Relaxed surfaces of RuTi (Pm-3m)

Miller indices refer to the conventional cell with roughly a = 3.1 Å. A slab's termination, or an adsorbate's site, needn't be the most stable one. Unless it was free, the lattice is the bulk crystal's, which may come from another functional.

A (110) slab (4 Ru and 4 Ti atoms), relaxed in RPBE:
8
Lattice="3.1011 0 0 0 4.3856 0 0 0 21.2784" pbc="T T F"
Ti 1.551 2.193 7.363
Ru 0 0 7.482
Ti 1.551 0 9.512
Ru 0 2.193 9.543
Ru 0 0 11.735
Ti 1.551 2.193 11.766
Ru 0 2.193 13.797
Ti 1.551 0 13.916

A (110) slab with H added as an adsorbate (1 H, 16 Ru and 16 Ti atoms), relaxed in RPBE with the first 16 atoms held:
33
Lattice="6.2022 4.3856 0 -6.2022 4.3856 0 0 0 21.2784" pbc="T T F"
Ti -1.551 2.193 6.113
Ti 1.551 2.193 6.113
Ti -1.551 6.578 6.113
Ti 1.551 6.578 6.113
Ru 0 0 6.232
Ru -3.101 4.386 6.232
Ru 0 4.386 6.232
Ru 3.101 4.386 6.232
Ru -3.101 2.193 8.293
Ru 0 2.193 8.293
Ru 3.101 2.193 8.293
Ti -4.652 4.386 8.262
Ti -1.551 4.386 8.262
Ti 1.551 4.386 8.262
Ti 4.652 4.386 8.262
Ru 0 6.578 8.293
Ti -1.544 2.184 10.512
Ti 1.553 2.199 10.517
Ru -6.198 4.385 10.486
Ru -3.101 4.378 10.493
Ru -0.004 4.385 10.486
Ru 3.101 4.395 10.486
Ti -1.553 6.585 10.517
Ti 1.544 6.57 10.512
Ru 0.015 2.176 12.542
Ru 3.101 2.2 12.541
Ru -0.015 6.561 12.542
Ru 3.101 6.52 12.565
Ti -4.647 4.389 12.68
Ti -1.555 4.389 12.68
Ti 1.546 4.4 12.69
Ti 4.656 4.4 12.69
H -3.101 3.447 13.768

A (110) slab with H added as an adsorbate (1 H, 16 Ru and 16 Ti atoms), relaxed in RPBE with the first 16 atoms held:
33
Lattice="6.2022 4.3856 0 -6.2022 4.3856 0 0 0 21.2784" pbc="T T F"
Ti -1.551 2.193 6.113
Ti 1.551 2.193 6.113
Ti -1.551 6.578 6.113
Ti 1.551 6.578 6.113
Ru 0 0 6.232
Ru -3.101 4.386 6.232
Ru 0 4.386 6.232
Ru 3.101 4.386 6.232
Ru -3.101 2.193 8.293
Ru 0 2.193 8.293
Ru 3.101 2.193 8.293
Ti -4.652 4.386 8.262
Ti -1.551 4.386 8.262
Ti 1.551 4.386 8.262
Ti 4.652 4.386 8.262
Ru 0 6.578 8.293
Ru 0.001 0.007 10.493
Ti -1.551 2.199 10.524
Ti 1.564 2.195 10.502
Ru -3.107 4.378 10.487
Ru 0.006 4.378 10.487
Ru 3.1 4.393 10.493
Ti -1.551 6.572 10.509
Ti 1.537 6.58 10.502
Ru 3.088 2.198 12.535
Ru 0.013 6.583 12.535
Ru -3.078 2.218 12.589
Ru -0.023 2.218 12.589
Ti -4.65 4.379 12.685
Ti -1.551 4.421 12.693
Ti 1.549 4.379 12.685
Ti 4.652 4.351 12.675
H -1.551 1.858 13.644

A (110) slab with H added as an adsorbate (1 H, 16 Ru and 16 Ti atoms), relaxed in RPBE with the first 16 atoms held:
33
Lattice="6.2022 4.3856 0 -6.2022 4.3856 0 0 0 21.2784" pbc="T T F"
Ti -1.551 2.193 6.113
Ti 1.551 2.193 6.113
Ti -1.551 6.578 6.113
Ti 1.551 6.578 6.113
Ru 0 0 6.232
Ru -3.101 4.386 6.232
Ru 0 4.386 6.232
Ru 3.101 4.386 6.232
Ru -3.101 2.193 8.293
Ru 0 2.193 8.293
Ru 3.101 2.193 8.293
Ti -4.652 4.386 8.262
Ti -1.551 4.386 8.262
Ti 1.551 4.386 8.262
Ti 4.652 4.386 8.262
Ru 0 6.578 8.293
Ru 0 0.033 10.492
Ti -1.589 2.193 10.49
Ti 1.589 2.193 10.49
Ru -3.101 4.386 10.49
Ru 0 4.353 10.492
Ru 3.101 4.386 10.49
Ti -1.536 6.578 10.528
Ti 1.536 6.578 10.528
Ru -3.071 6.578 12.539
Ru 0 6.578 12.537
Ru 3.071 6.578 12.539
Ru 0 2.193 12.596
Ti -1.543 4.344 12.689
Ti 1.543 4.344 12.689
Ti -4.659 4.427 12.689
Ti 4.659 4.427 12.689
H 0 2.193 14.266
